Hexagonal Ti3MgN2 from first principles

Ti3MgN2 was derived from Ti3ZnN2 (P63/mmc; itself a constructed crystal) by replacing Zn by Mg.

Method
Structure relaxed by r2SCAN in a DFT program. Relaxed separately: the hybrid HSE06 and PBEsol.

Computing times, on virtual CPUs of a shared AMD EPYC server
Method | k-points | One run
r2SCAN | 13×13×2 | 52 s on 1 CPU
PBEsol | 13×13×2 | 32 s on 1 CPU
r2SCAN+D3(BJ) | 13×13×2 | 27 s on 1 CPU
HSE06 | 12×12×2 | 35 s on 8 CPUs
HISS | 12×12×2 | 44 s on 8 CPUs
PBEsol+DMFT (w2dynamics) | 14×14×2 | not given
One run is the wall time to compute the 12-atom cell from scratch, at fixed geometry with those k-points, plus any analysis of its bands, orbitals and charges, which differs between methods. DMFT's k-points and times are for primitive cells, which can have fewer atoms, and one run covers its bands and all the iterations of its loop.

The resistivity is only the part that phonons cause in a perfect, ordered crystal, by the Boltzmann equation with harmonic phonons and no thermal expansion. In tests, half of 74 compounds measured 1.1 to 2 times r2SCAN's value, or 1.2 to 2.1 times PBEsol's, in part from their defects. A quarter measured more, carbides often several times as much, and a few about a third less than was computed. The mean over directions is the inverse of the mean conductivity, and is near a polycrystal's value. HSE06 tends to make a metal's bands too wide and its moments too large, so a GGA is often nearer to measurement.

Structure
The crystal is hexagonal (P63/mmc). Its primitive cell in POSCAR format:
Ti3MgN2
1.0
3.0536 0 0
-1.5268 2.6445 0
0 0 19.1919
N Ti Mg
4 6 2
Direct
0.3333 0.6667 0.565
0.6667 0.3333 0.435
0.6667 0.3333 0.065
0.3333 0.6667 0.935
0 0 0
0 0 0.5
0.3333 0.6667 0.118
0.6667 0.3333 0.882
0.6667 0.3333 0.618
0.3333 0.6667 0.382
0 0 0.25
0 0 0.75

Properties
Method | Formation energy (eV/atom) | Volume per atom (Å³) | Resistivity from phonons at 300 K (mean over directions), in μΩ cm | Bulk modulus (GPa)
r2SCAN | −1.338 | 12.92 | 47.4 | n/a
HSE06 | −1.278 | 12.74 | n/a | n/a
PBEsol | −1.335 | 12.69 | 38.0 | 139

It has no band gap in r2SCAN, and the states at the Fermi level are mainly Ti d. It has none in HSE06 or HISS either. Dynamical mean-field theory (PBEsol+DMFT in w2dynamics; U = 4.6 eV and J = 0.57 eV on Ti d; a static U of 6 eV on N p) describes the paramagnet at 600 K. Such results depend on U and J, and some true Mott insulators stay metals. The paramagnet is a Fermi liquid. It has a mass enhancement of 1.2 and no large unscreened d moment.

Stability
At 0 K, r2SCAN finds no imaginary vibration in a supercell of 600 atoms.